Relaxed point defects in TeO3 (Pnma)

Each is one defect in a periodic cell, named by the atoms that it adds and removes. Nearby atoms may have rearranged, and its site needn't be the most stable one. Unless it was free, the lattice is the bulk crystal's, which may come from another functional.

One O vacancy (O47Te16, charge +2), loosely relaxed in r2SCAN+rVV10:
63
Lattice="0 0 9.9431 -5.1857 -7.2224 4.9715 5.1857 -7.2224 4.9715" pbc="T T T"
O 0.141 -1.803 1.87
Te 0.006 -3.612 2.495
O -1.591 -3.155 3.426
O 0.991 -3.157 4.079
O -2.714 -5.415 4.338
O 2.443 -5.414 4.344
O 4.191 -6.764 5.889
O -0.963 -6.746 5.919
O -0.959 -4.081 5.917
O -3.591 -6.761 6.527
O 1.593 -6.775 6.591
O 1.589 -4.055 6.592
O 0.159 -9.16 6.681
O 0.162 -1.666 6.683
Te 0.019 -7.474 7.372
Te 0.017 -3.356 7.372
Te -5.184 -7.223 7.466
O -1.602 -7.592 8.318
O -1.604 -3.235 8.317
O -1.585 -10.35 8.351
O 3.57 -7.679 8.379
O 0.989 -10.333 8.989
O -4.175 -7.669 9.034
O 0.908 -7.569 9.038
O 0.902 -3.28 9.04
O -2.64 -5.414 9.284
O 2.399 -5.416 9.294
Te -2.576 -10.828 9.926
Te 2.573 -10.83 9.938
Te 2.606 -7.206 9.95
Te 2.603 -3.627 9.949
Te -2.588 -7.207 9.965
Te -2.589 -3.623 9.965
O -2.428 -9.025 10.569
O 2.715 -9.022 10.574
O -1 -11.292 10.866
O -0.976 -6.772 10.859
O 4.206 -6.714 10.852
O -0.982 -4.062 10.865
O 1.595 -11.294 11.5
O 1.616 -6.775 11.518
O -3.563 -6.718 11.532
O 1.614 -4.058 11.519
O 0.142 -9.029 11.814
Te 0 -10.833 12.438
Te 0.007 -7.221 12.438
O -0.135 -12.64 13.073
O -0.129 -5.417 13.065
O -1.618 -10.376 13.349
O 3.602 -7.701 13.322
O -1.591 -7.678 13.369
O 1.012 -10.383 14.001
O -4.195 -7.721 13.96
O 0.988 -7.67 14.029
Te -2.611 -7.224 14.91
Te 2.611 -7.225 14.897
O -2.475 -9.034 15.542
O 2.757 -9.031 15.54
O -0.982 -11.337 15.825
O 1.619 -11.331 16.504
Te 0.003 -14.365 17.399
Te 0.001 -10.905 17.398
O -0.147 -12.636 18.132

One O vacancy (O47Te16, charge +1, atomic moments summing to 0.8 μB), loosely relaxed in r2SCAN+rVV10:
63
Lattice="0 0 9.9431 -5.1857 -7.2224 4.9715 5.1857 -7.2224 4.9715" pbc="T T T"
O 0.146 -1.798 1.861
Te 0.006 -3.608 2.487
O -1.608 -3.156 3.39
O 0.988 -3.156 4.066
O -2.75 -5.415 4.328
O 2.458 -5.415 4.329
O 4.206 -6.765 5.876
O -0.975 -6.748 5.889
O -0.977 -4.065 5.858
O -3.579 -6.765 6.537
O 1.624 -6.772 6.571
O 1.63 -4.056 6.56
O 0.151 -9.09 6.766
O 0.157 -1.767 6.784
Te 0.014 -7.354 7.411
Te 0.004 -3.517 7.423
Te -5.183 -7.218 7.458
O -1.596 -10.364 8.35
O -1.62 -7.638 8.342
O 3.573 -7.665 8.371
O -1.635 -3.167 8.351
O 0.979 -10.354 9.005
O -4.193 -7.662 9.037
O 0.948 -7.627 9.056
O 0.954 -3.205 9.065
O -2.634 -5.413 9.286
O 2.395 -5.415 9.309
Te -2.58 -10.831 9.927
Te 2.579 -10.83 9.927
Te -2.594 -7.215 9.958
Te 2.609 -7.212 9.952
O -2.436 -9.024 10.564
O 2.729 -9.023 10.566
O -0.975 -11.28 10.847
O -0.975 -6.773 10.849
O 4.218 -6.753 10.85
O -0.98 -4.053 10.854
O 1.609 -11.279 11.509
O -3.571 -6.75 11.529
O 1.622 -6.771 11.525
O 1.623 -4.056 11.531
O 0.147 -9.024 11.808
Te 0.002 -10.831 12.429
Te 0.007 -7.217 12.432
O -0.134 -12.637 13.063
O -0.141 -5.414 13.057
O -1.614 -10.387 13.341
O -1.6 -7.672 13.348
O 3.586 -7.695 13.325
O 0.983 -10.392 14.012
O -4.203 -7.706 13.988
O 0.983 -7.667 14.021
Te -2.584 -10.836 14.923
Te 2.59 -10.833 14.926
Te -2.607 -7.219 14.905
Te 2.608 -7.221 14.897
O -2.451 -9.023 15.541
O 2.736 -9.025 15.547
O -0.977 -11.313 15.821
O 1.611 -11.316 16.495
Te 0.003 -14.424 17.402
Te -0.002 -10.879 17.398
O -0.148 -12.649 18.072

One Te vacancy (O48Te15, charge -6), loosely relaxed in r2SCAN+rVV10:
63
Lattice="0 0 9.9431 -5.1857 -7.2224 4.9715 5.1857 -7.2224 4.9715" pbc="T T T"
O 0.158 -1.866 1.789
Te 0.025 -3.511 2.425
O -1.608 -3.177 3.427
O 0.992 -3.178 4.091
O -2.685 -5.378 4.284
O 2.364 -5.371 4.324
Te 2.71 -7.19 5.018
Te -2.593 -3.611 4.972
Te 2.593 -3.611 4.972
Te -2.648 -7.179 5.083
O -0.875 -6.816 5.834
O 4.225 -6.762 5.819
O -0.972 -4.08 5.898
O -3.547 -6.741 6.539
O 1.602 -6.791 6.578
O 1.613 -4.066 6.579
O 0.164 -9.046 6.834
O 0.162 -1.823 6.807
Te 0 -7.222 7.457
Te 0.003 -3.609 7.46
Te 0 0.001 7.457
O -0.165 -5.398 8.081
O -1.613 -10.378 8.336
O -1.603 -7.653 8.337
O 3.546 -7.702 8.375
O -1.595 -3.152 8.352
O 0.972 -10.364 9.017
O -4.226 -7.681 9.097
O 0.874 -7.627 9.081
O 0.94 -3.174 9.054
O -2.742 -5.382 9.32
O 2.428 -5.383 9.315
Te 2.647 -7.265 9.831
Te -2.71 -7.254 9.897
Te -2.593 -3.611 9.943
Te 2.593 -3.61 9.943
O -2.364 -9.073 10.591
O 2.685 -9.065 10.63
O -0.992 -11.265 10.824
O -1.067 -6.842 10.863
O 4.182 -6.738 10.907
O -1.05 -4.174 10.863
O 1.585 -6.83 11.432
O 1.607 -11.267 11.488
O 1.661 -4.157 11.503
O -3.553 -6.762 11.603
O 0.121 -9.067 11.879
Te 0 -7.222 12.429
Te -0.025 -10.933 12.491
O -0.121 -5.377 12.98
O -0.158 -12.578 13.126
O 3.553 -7.681 13.256
O -1.661 -10.286 13.355
O -1.585 -7.614 13.427
O 1.049 -10.269 13.996
O -4.183 -7.706 13.951
O 1.067 -7.601 13.996
O -2.428 -9.061 15.543
O 2.742 -9.062 15.538
O -0.941 -11.269 15.804
O 1.595 -11.292 16.506
Te -0.004 -10.834 17.398
O -0.162 -12.621 18.051

One Te vacancy (O48Te15, charge -5, atomic moments summing to 0.8 μB), relaxed in r2SCAN+rVV10:
63
Lattice="0 0 9.9431 -5.1857 -7.2224 4.9715 5.1857 -7.2224 4.9715" pbc="T T T"
O 0.157 -1.839 1.802
Te 0.021 -3.513 2.431
O -1.61 -3.165 3.423
O 0.994 -3.165 4.084
O -2.692 -5.386 4.302
O 2.379 -5.38 4.332
Te 2.693 -7.198 5.015
Te -2.593 -3.611 4.971
Te 2.593 -3.611 4.972
Te -2.643 -7.19 5.069
O -0.894 -6.81 5.842
O 4.216 -6.779 5.857
O -0.974 -4.075 5.894
O -3.58 -6.762 6.536
O 1.602 -6.79 6.575
O 1.611 -4.063 6.573
O 0.16 -9.044 6.835
O 0.157 -1.819 6.808
Te 0 -7.222 7.457
Te 0.002 -3.609 7.459
Te 0 0 7.457
O -0.161 -5.4 8.079
O -1.612 -10.381 8.341
O -1.603 -7.653 8.34
O 3.579 -7.682 8.38
O -1.598 -3.152 8.356
O 0.973 -10.369 9.02
O -4.216 -7.665 9.06
O 0.893 -7.633 9.073
O 0.947 -3.175 9.052
O -2.738 -5.386 9.318
O 2.43 -5.387 9.316
Te 2.642 -7.253 9.847
Te -2.692 -7.246 9.901
Te -2.593 -3.611 9.943
Te 2.593 -3.611 9.943
O -2.379 -9.064 10.583
O 2.691 -9.058 10.613
O -0.995 -11.278 10.83
O -1.055 -6.833 10.859
O 4.183 -6.74 10.903
O -1.042 -4.153 10.862
O 1.589 -6.824 11.443
O 1.609 -11.278 11.492
O 1.653 -4.139 11.505
O -3.556 -6.766 11.588
O 0.122 -9.067 11.872
Te 0 -7.222 12.43
Te -0.022 -10.93 12.484
O -0.122 -5.376 12.986
O -0.158 -12.603 13.113
O 3.556 -7.678 13.271
O -1.654 -10.304 13.353
O -1.59 -7.62 13.416
O 1.042 -10.29 13.995
O -4.184 -7.704 13.956
O 1.055 -7.61 14
O -2.431 -9.056 15.543
O 2.738 -9.057 15.54
O -0.947 -11.269 15.806
O 1.597 -11.292 16.502
Te -0.003 -10.835 17.398
O -0.157 -12.625 18.049

One interstitial O atom (O49Te16, charge -2), loosely relaxed in r2SCAN+rVV10:
65
Lattice="0 0 9.9431 -5.1857 -7.2224 4.9715 5.1857 -7.2224 4.9715" pbc="T T T"
O 0.068 -1.816 1.875
Te -0.03 -3.614 2.492
O -1.628 -3.203 3.401
O -3.082 -5.423 3.945
O 1.048 -3.121 3.989
O 2.403 -5.42 4.345
Te -2.558 -7.004 5.005
Te -2.557 -3.827 5.001
O -0.77 -7.398 5.756
O -0.783 -3.395 5.761
O 4.185 -6.772 5.883
O -1.805 -5.41 5.868
O 1.653 -4.057 6.548
O -3.635 -6.799 6.607
O 1.658 -6.79 6.555
O 0.348 -9.087 6.987
O 0.395 -1.748 7.008
Te 0.022 -7.254 7.438
Te 0.023 -3.58 7.433
Te 0.045 -10.852 7.509
Te 5.146 -7.23 7.478
O -0.157 -5.419 7.974
O -1.623 -7.652 8.344
O -1.625 -3.189 8.336
O -1.587 -10.376 8.379
O 3.551 -7.69 8.389
O 1.006 -10.414 9.084
O -4.233 -7.667 9.064
O 0.943 -7.583 9.064
O 0.941 -3.262 9.061
O -2.74 -5.419 9.286
O 2.481 -5.418 9.399
Te -2.591 -10.832 9.928
Te -2.603 -7.218 9.93
Te 2.582 -7.266 9.995
O 2.569 -9.06 10.549
O -2.434 -9.021 10.545
O -0.998 -6.762 10.847
O -1 -4.078 10.847
O -1.002 -11.287 10.852
O 4.216 -6.857 10.888
O 1.579 -6.757 11.546
O -3.572 -6.732 11.502
O 1.576 -4.081 11.542
O 1.533 -11.272 11.567
O 0.068 -9.021 11.821
Te -0.044 -10.832 12.448
Te -0.029 -7.226 12.438
Te -5.135 -7.212 12.491
O -0.213 -12.644 13.075
O -0.176 -5.42 13.086
O -1.641 -10.376 13.354
O 3.601 -7.693 13.354
O -1.626 -7.641 13.353
O 1.048 -7.719 13.939
O 0.954 -10.393 14.027
O -4.199 -7.636 14.089
Te 2.583 -10.843 14.897
Te 2.596 -7.231 14.903
Te -2.607 -10.791 14.963
O -2.602 -9 15.524
O 2.75 -9.044 15.52
O -0.979 -11.217 15.86
O 1.607 -11.328 16.463
O -0.326 -12.643 17.992

One interstitial O atom (O49Te16, charge -1, atomic moments summing to 0.9 μB), loosely relaxed in r2SCAN+rVV10:
65
Lattice="0 0 9.9431 -5.1857 -7.2224 4.9715 5.1857 -7.2224 4.9715" pbc="T T T"
O 0.068 -1.815 1.866
Te -0.042 -3.61 2.489
O -1.623 -3.173 3.413
O -2.83 -5.421 4.041
O 1.041 -3.106 3.985
O 2.402 -5.418 4.333
Te 2.585 -3.608 4.947
Te -2.557 -7.096 5.024
Te -2.561 -3.745 5.025
O -0.725 -7.07 5.718
O -0.723 -3.775 5.715
O 4.176 -6.778 5.872
O -2.122 -5.413 6.289
O -3.696 -6.843 6.559
O 1.674 -6.8 6.567
O 1.673 -4.038 6.568
O 0.223 -9.059 6.891
O 0.226 -1.78 6.892
Te 0.042 -10.845 7.489
Te 0.044 -7.241 7.453
Te 5.109 -7.234 7.479
Te 0.043 -3.599 7.451
O -0.088 -5.421 8.046
O -1.622 -7.636 8.31
O -1.625 -3.204 8.305
O -1.578 -10.381 8.375
O 3.527 -7.696 8.392
O -4.241 -7.656 9.045
O 1.022 -10.408 9.054
O 0.963 -7.653 9.068
O 0.959 -3.19 9.065
O -2.749 -5.417 9.279
O 2.461 -5.418 9.386
Te -2.605 -7.218 9.912
Te 2.585 -7.255 9.999
O -2.447 -9.016 10.531
O 2.704 -9.071 10.585
O -1.015 -11.281 10.849
O -0.998 -6.763 10.832
O -1.001 -4.073 10.835
O 4.207 -6.806 10.883
O 1.481 -11.211 11.533
O -3.568 -6.754 11.496
O 1.581 -6.774 11.541
O 1.578 -4.064 11.543
O 0.065 -9.019 11.809
Te -0.04 -7.226 12.431
Te -0.082 -10.823 12.452
Te -5.141 -7.219 12.463
O -0.222 -12.642 13.068
O -0.154 -5.419 13.07
O 3.608 -7.681 13.347
O -1.663 -10.365 13.364
O -1.62 -7.668 13.358
O 1.042 -7.729 13.931
O 0.942 -10.401 14.016
O -4.164 -7.658 14.032
Te 2.579 -10.841 14.882
Te 2.587 -7.228 14.89
Te -2.605 -10.806 14.971
O 2.74 -9.045 15.503
O -2.488 -8.993 15.558
O -0.984 -11.258 15.858
O 1.614 -11.306 16.464
O -0.2 -12.643 18.028

One interstitial Te atom (O48Te17, charge +6), loosely relaxed in r2SCAN+rVV10:
65
Lattice="0 0 9.9431 -5.1857 -7.2224 4.9715 5.1857 -7.2224 4.9715" pbc="T T T"
O 0.185 -1.779 1.828
O -1.582 -3.106 3.315
O 0.95 -3.212 4.1
O 2.497 -5.418 4.245
O -2.733 -5.418 4.324
O 4.236 -6.742 5.856
O -1.115 -6.66 6.001
O -1.115 -4.177 6.006
O 1.656 -6.717 6.523
O 1.653 -4.119 6.525
O -3.523 -6.696 6.552
O 0.148 -9.086 6.713
O 0.148 -1.75 6.712
Te 0.198 -7.39 7.439
Te -2.147 -5.422 7.359
Te 0.193 -3.447 7.439
Te 5.087 -7.247 7.487
O -0.236 -5.422 7.964
O -1.661 -7.384 8.248
O -1.603 -10.273 8.332
O -1.657 -3.456 8.25
O 3.488 -7.69 8.353
O 0.927 -10.359 9.004
O -4.183 -7.715 9.012
O 0.944 -7.712 9.1
O 0.946 -3.13 9.096
O -2.78 -5.421 9.22
O 2.386 -5.419 9.283
Te 2.578 -10.77 9.764
Te -2.56 -10.871 9.876
Te -2.63 -7.355 10.037
Te 2.601 -7.209 9.964
Te 2.601 -3.632 9.963
O -2.413 -9.107 10.609
O 2.745 -9.063 10.567
O -0.952 -11.319 10.832
O -0.989 -6.792 10.787
O 4.234 -6.747 10.795
O -0.989 -4.046 10.792
O 1.662 -11.361 11.525
O 1.657 -6.769 11.538
O -3.575 -6.732 11.538
O 1.658 -4.07 11.54
O 0.18 -9.058 11.767
Te 0.04 -7.219 12.395
Te 5.137 -7.173 12.4
Te 0.041 -3.618 12.396
Te -0.097 -10.814 12.456
O -0.186 -5.419 13.002
O -0.053 -12.643 13.083
O -1.694 -10.372 13.324
O 3.583 -7.789 13.302
O -1.585 -7.73 13.256
O 1.01 -10.346 13.976
O -4.261 -7.697 13.978
O 0.946 -7.624 14.047
Te -2.609 -7.291 14.736
Te 2.626 -7.19 14.846
Te 2.558 -10.707 15.008
O -2.438 -9.002 15.538
O 2.769 -8.956 15.577
O -0.951 -11.312 15.768
O 1.611 -11.326 16.512
Te -0.049 -10.888 17.372
O -0.179 -12.642 18.072

One interstitial Te atom (O48Te17, charge +4), loosely relaxed in r2SCAN+rVV10:
65
Lattice="0 0 9.9431 -5.1857 -7.2224 4.9715 5.1857 -7.2224 4.9715" pbc="T T T"
O 0.188 -1.834 1.878
Te -0.008 -0.098 2.626
O -1.609 -3.168 3.344
O 0.954 -3.201 4.071
O -2.766 -5.431 4.449
O 2.717 -5.435 4.388
Te 2.554 -3.585 4.974
Te -2.444 -3.508 4.981
O -0.936 -6.746 5.895
O -0.943 -4.119 5.895
O 4.167 -6.872 5.983
O -3.682 -6.759 6.433
O 1.624 -6.763 6.552
O 1.622 -4.104 6.554
O 0.183 -8.984 6.769
O 0.184 -1.881 6.767
Te -0.006 -0.105 7.306
Te 0.034 -7.21 7.494
Te 0.029 -3.659 7.489
O -0.113 -5.435 8.16
O -1.621 -7.669 8.316
O -1.625 -3.202 8.312
O -1.544 -10.41 8.384
O 3.536 -7.738 8.392
O 0.99 -7.789 9.046
O 0.988 -3.079 9.038
O 0.963 -10.632 9.056
O -4.162 -7.744 9.091
O -2.741 -5.435 9.307
O 2.425 -5.433 9.255
Te -2.533 -7.228 9.942
Te 2.56 -7.204 9.941
Te 2.557 -3.662 9.94
Te -2.535 -3.642 9.941
Te 0.353 -12.678 9.951
O -2.403 -9.035 10.573
O 2.746 -9.001 10.644
O -0.917 -6.771 10.817
O 4.22 -6.775 10.761
O -0.923 -4.094 10.824
O -1.025 -11.225 10.967
O 1.505 -11.328 11.407
O -3.537 -6.813 11.52
O 1.661 -6.76 11.549
O 1.658 -4.104 11.547
O 0.183 -9.031 11.815
Te 0.03 -7.217 12.401
Te 0.029 -3.651 12.406
Te -0.008 -10.772 12.562
O -0.114 -12.66 13.018
O -0.144 -5.436 13.083
O -1.61 -7.7 13.286
O -1.648 -10.354 13.365
O 3.643 -7.685 13.356
O 0.949 -7.67 14.015
O -4.225 -7.446 14.031
O 1.025 -10.347 14.052
Te -2.433 -7.357 14.925
Te 2.552 -7.286 14.913
O 2.784 -9.058 15.544
O -2.445 -9.087 15.612
O -0.968 -11.305 15.739
O 1.641 -11.285 16.486
Te -0.005 -10.763 17.256
O -0.131 -12.662 17.826

One interstitial Te atom (O48Te17, charge +5, atomic moments summing to 0.9 μB), loosely relaxed in r2SCAN+rVV10:
65
Lattice="0 0 9.9431 -5.1857 -7.2224 4.9715 5.1857 -7.2224 4.9715" pbc="T T T"
O 0.18 -1.817 1.857
Te -0.005 -0.094 2.633
O -1.621 -3.156 3.324
O 0.933 -3.181 4.062
O 2.638 -5.434 4.342
O -2.781 -5.432 4.45
Te 2.532 -3.596 4.949
Te -2.407 -3.485 4.977
O 4.203 -6.801 5.931
O -0.928 -6.742 5.888
O -0.928 -4.129 5.891
O -3.684 -6.726 6.418
O 1.639 -6.76 6.552
O 1.639 -4.106 6.554
O 0.19 -8.977 6.769
O 0.191 -1.889 6.768
Te -0.016 -0.122 7.321
Te 0.041 -7.207 7.499
Te 0.04 -3.66 7.498
O -0.097 -5.434 8.166
O -1.628 -7.652 8.309
O -1.629 -3.217 8.305
O -1.554 -10.383 8.38
O 3.533 -7.727 8.381
O 0.999 -7.803 9.045
O 1 -3.065 9.042
O 0.957 -10.669 9.088
O -4.164 -7.749 9.093
O 2.429 -5.434 9.246
O -2.751 -5.434 9.326
Te -2.537 -7.231 9.948
Te 2.56 -7.196 9.944
Te 2.559 -3.674 9.943
Te -2.537 -3.637 9.948
Te 0.429 -12.659 9.977
O -2.398 -9.053 10.578
O 2.754 -8.994 10.656
O -0.918 -6.777 10.813
O 4.218 -6.76 10.78
O -0.92 -4.09 10.816
O -0.982 -11.289 10.908
O 1.499 -11.363 11.387
O -3.554 -6.808 11.535
O 1.659 -6.762 11.551
O 1.66 -4.108 11.551
O 0.176 -9.05 11.8
Te 0.027 -7.219 12.395
Te 0.028 -3.649 12.395
Te -0.006 -10.775 12.574
O -0.109 -12.658 13.026
O -0.166 -5.435 13.077
O -1.623 -7.712 13.267
O -1.652 -10.364 13.353
O 3.631 -7.71 13.353
O 0.929 -7.687 14.008
O 1.025 -10.343 14.058
O -4.23 -7.422 14.064
Te -2.407 -7.384 14.919
Te 2.532 -7.273 14.892
O 2.788 -9.04 15.549
O -2.429 -9.1 15.626
O -0.967 -11.329 15.755
O 1.63 -11.285 16.506
Te -0.014 -10.745 17.265
O -0.154 -12.66 17.937

One interstitial Te atom (O48Te17, charge +3, atomic moments summing to 0.9 μB), loosely relaxed in r2SCAN+rVV10:
65
Lattice="0 0 9.9431 -5.1857 -7.2224 4.9715 5.1857 -7.2224 4.9715" pbc="T T T"
O 0.194 -1.836 1.872
Te -0.011 -0.097 2.626
O -1.601 -3.167 3.336
O 0.942 -3.2 4.074
O 2.69 -5.434 4.394
O -2.748 -5.438 4.462
Te 2.551 -3.583 4.972
Te -2.431 -3.5 4.983
O -0.931 -6.744 5.902
O -0.93 -4.115 5.902
O 4.163 -6.878 5.981
O -3.681 -6.772 6.442
O 1.625 -6.767 6.559
O 1.63 -4.101 6.562
O 0.185 -8.98 6.762
O 0.188 -1.887 6.766
Te -0.014 -0.108 7.307
Te 0.034 -7.211 7.493
Te 0.035 -3.66 7.491
O -0.11 -5.437 8.166
O -1.62 -7.669 8.319
O -1.618 -3.201 8.319
O -1.559 -10.411 8.382
O 3.53 -7.745 8.391
O 0.966 -10.632 9.039
O 0.988 -7.789 9.048
O 0.988 -3.082 9.046
O -4.161 -7.751 9.093
O -2.741 -5.434 9.303
O 2.42 -5.432 9.254
Te 0.366 -12.672 9.948
Te -2.537 -7.227 9.944
Te 2.561 -7.204 9.94
Te 2.562 -3.663 9.94
Te -2.538 -3.641 9.944
O -2.401 -9.03 10.578
O 2.756 -8.988 10.65
O -0.918 -6.77 10.813
O 4.22 -6.771 10.754
O -0.921 -4.096 10.821
O -1.028 -11.216 10.96
O 1.505 -11.316 11.415
O -3.542 -6.808 11.513
O 1.657 -6.758 11.543
O 1.658 -4.109 11.545
O 0.187 -9.03 11.815
Te 0.029 -7.219 12.4
Te 0.03 -3.648 12.403
Te -0.01 -10.773 12.563
O -0.123 -12.659 13.018
O -0.142 -5.434 13.076
O -1.604 -7.702 13.28
O -1.654 -10.348 13.366
O 3.626 -7.68 13.352
O 0.938 -7.669 14.017
O -4.222 -7.453 14.017
O 1.026 -10.342 14.057
Te -2.427 -7.367 14.924
Te 2.547 -7.287 14.912
O 2.782 -9.062 15.549
O -2.429 -9.101 15.618
O -0.965 -11.314 15.732
O 1.637 -11.287 16.484
Te -0.011 -10.76 17.258
O -0.139 -12.658 17.824

O in place of one Te atom (O49Te15, charge +2, atomic moments summing to 1.8 μB), loosely relaxed in r2SCAN+rVV10:
64
Lattice="0 0 9.9431 -5.1857 -7.2224 4.9715 5.1857 -7.2224 4.9715" pbc="T T T"
O 0.252 -1.774 1.694
O -1.562 -3.168 3.39
O 1.034 -3.058 4.042
O -2.789 -5.454 4.396
O 2.449 -5.418 4.367
Te 2.543 -7.224 5.027
Te -2.57 -3.625 4.985
O -0.936 -4.05 5.87
O -1.096 -6.745 5.96
O 4.144 -6.865 6.183
O 1.5 -6.733 6.538
O 1.627 -4.034 6.575
O -3.757 -7.043 6.676
O 0.105 -9.019 6.856
O 0.131 -1.803 6.862
O -4.106 -8.105 7.396
O 3.759 -6.423 7.436
Te 0.011 -10.844 7.476
Te -0.04 -7.228 7.494
Te 0.002 -3.62 7.483
O -0.165 -5.43 8.12
O 3.613 -7.633 8.29
O -1.58 -10.371 8.418
O -1.687 -7.696 8.434
O -1.612 -3.178 8.39
O 1.013 -10.397 9.036
O 0.926 -7.681 9.082
O 0.997 -3.17 9.051
O -2.682 -5.439 9.349
O 2.433 -5.431 9.325
Te 2.573 -7.225 9.946
Te -2.57 -10.842 9.975
Te -2.411 -7.161 10.099
O 2.794 -9.025 10.516
O -2.534 -8.98 10.607
O 4.229 -6.818 10.812
O -0.978 -11.318 10.903
O -0.837 -6.687 10.917
O -0.923 -3.996 10.867
O 1.646 -11.307 11.523
O -3.63 -6.733 11.464
O 1.692 -6.807 11.594
O 1.658 -4.087 11.55
O 0.157 -9.043 11.799
Te 5.138 -7.234 12.438
Te 0.041 -10.855 12.479
Te 0.087 -7.271 12.49
Te 0.049 -3.702 12.478
O -0.1 -5.465 13.14
O 0.107 -12.586 13.225
O -1.609 -7.665 13.271
O -1.596 -10.363 13.354
O 3.588 -7.688 13.444
O 1.033 -10.31 14.038
O -4.23 -7.665 14.028
O 0.941 -7.711 14.103
Te -2.57 -7.277 14.846
Te -2.57 -10.856 14.909
Te 2.607 -10.798 14.959
O -2.421 -9.043 15.539
O 2.755 -9.015 15.618
O -0.968 -11.295 15.843
O 1.639 -11.286 16.528
O -0.152 -12.657 18.035

O in place of one Te atom (O49Te15, charge +4, atomic moments summing to 1.7 μB), loosely relaxed in r2SCAN+rVV10:
64
Lattice="0 0 9.9431 -5.1857 -7.2224 4.9715 5.1857 -7.2224 4.9715" pbc="T T T"
O 0.27 -1.719 1.692
Te 0.05 -3.66 2.553
O -1.574 -3.151 3.389
O 1.025 -3.029 4.058
O -2.814 -5.466 4.413
O 2.487 -5.437 4.365
Te 2.51 -7.24 4.996
Te -2.572 -3.643 4.977
O -1.076 -6.764 5.932
O -0.967 -4.074 5.885
O 4.151 -6.8 6.181
O 1.537 -6.734 6.542
O 1.621 -4.057 6.554
O -3.736 -7.012 6.669
O 0.119 -9.029 6.857
O 0.122 -1.82 6.852
O -4.17 -8.037 7.414
Te 0.009 -10.853 7.473
Te -0.042 -7.235 7.481
O 4.023 -6.71 7.533
Te 0.001 -3.631 7.478
O 3.378 -7.773 8.112
O -0.152 -5.44 8.12
O -1.584 -10.386 8.418
O -1.685 -7.709 8.426
O -1.622 -3.177 8.396
O 1.005 -10.414 9.05
O 1.016 -3.188 9.038
O 0.924 -7.691 9.092
O 2.493 -5.464 9.298
O -2.691 -5.443 9.316
Te -2.583 -10.839 9.966
Te 2.519 -7.234 10.018
Te 2.609 -3.65 9.955
Te -2.539 -3.594 10.006
Te -2.4 -7.177 10.091
O -2.489 -8.991 10.63
O 2.749 -9.042 10.551
O 4.231 -6.865 10.758
O -0.964 -11.326 10.898
O -0.847 -6.62 10.911
O -0.891 -3.977 10.872
O -3.642 -6.737 11.422
O 1.616 -11.305 11.564
O 1.683 -6.742 11.64
O 1.648 -4.084 11.565
O 0.163 -8.923 11.727
Te 0.029 -10.675 12.365
Te 5.147 -7.25 12.427
Te 0.053 -7.17 12.501
O -0.107 -5.414 13.198
O -1.578 -10.434 13.327
O -1.615 -7.675 13.254
O 0.194 -12.331 13.532
O 3.594 -7.697 13.45
O -4.216 -7.689 14.009
O 0.978 -10.346 14.056
O 0.926 -7.762 14.062
Te -2.571 -7.291 14.841
O -2.409 -9.057 15.529
O 2.734 -9.013 15.605
O -0.976 -11.318 15.843
O 1.643 -11.293 16.513
O -0.149 -12.674 18.009

O in place of one Te atom (O49Te15, charge -2, atomic moments summing to 1.7 μB), loosely relaxed in r2SCAN+rVV10:
64
Lattice="0 0 9.9431 -5.1857 -7.2224 4.9715 5.1857 -7.2224 4.9715" pbc="T T T"
O 0.244 -1.934 1.734
O -1.575 -3.188 3.395
O 1.014 -3.228 4.074
O -2.741 -5.397 4.358
O 2.497 -5.43 4.374
Te -2.573 -3.601 4.959
Te -2.654 -7.192 5.094
O -0.935 -6.781 5.858
O -0.957 -4.042 5.886
O 4.04 -6.671 6.125
O 1.566 -6.762 6.548
O -3.601 -6.74 6.632
O 1.63 -4.062 6.574
O 0.18 -9.02 6.835
O 0.162 -1.796 6.838
Te 0.013 -10.821 7.45
O 4.392 -7.393 7.396
Te -0.019 -7.211 7.456
Te 0.017 -3.607 7.464
O 3.343 -7.829 8.141
O -0.137 -5.405 8.094
O -1.603 -10.398 8.351
O -1.572 -7.694 8.365
O -1.567 -3.134 8.38
O -4.136 -7.682 8.895
O 1 -10.359 9.014
O 0.983 -3.169 9.05
O 0.953 -7.639 9.056
O -2.706 -5.399 9.301
O 2.498 -5.401 9.271
Te -2.668 -7.237 9.884
Te -2.573 -3.624 9.944
Te -2.563 -10.829 9.962
Te 2.562 -7.176 9.957
O 2.79 -8.995 10.504
O -2.429 -9.041 10.584
O -1.041 -6.826 10.845
O 4.204 -6.776 10.837
O -0.958 -11.264 10.854
O -1.021 -4.174 10.866
O 1.651 -11.208 11.507
O -3.587 -6.766 11.527
O 1.572 -6.814 11.529
O 1.66 -4.174 11.476
O 0.13 -9.045 11.847
Te -5.175 -7.215 12.442
Te -0.082 -7.242 12.44
Te 0.043 -3.612 12.387
Te 0.019 -10.883 12.499
O -0.12 -5.423 13.038
O -0.051 -12.541 13.185
O -1.623 -10.282 13.358
O 3.574 -7.651 13.354
O -1.673 -7.623 13.403
O 1.081 -10.24 14.004
O -4.252 -7.638 14.045
O 0.954 -7.643 14.016
Te -2.564 -10.804 14.91
Te 2.551 -7.245 14.927
O -2.436 -9.034 15.585
O 2.787 -9.031 15.562
O -0.94 -11.26 15.804
O 1.618 -11.28 16.499
O -0.16 -12.627 18.019
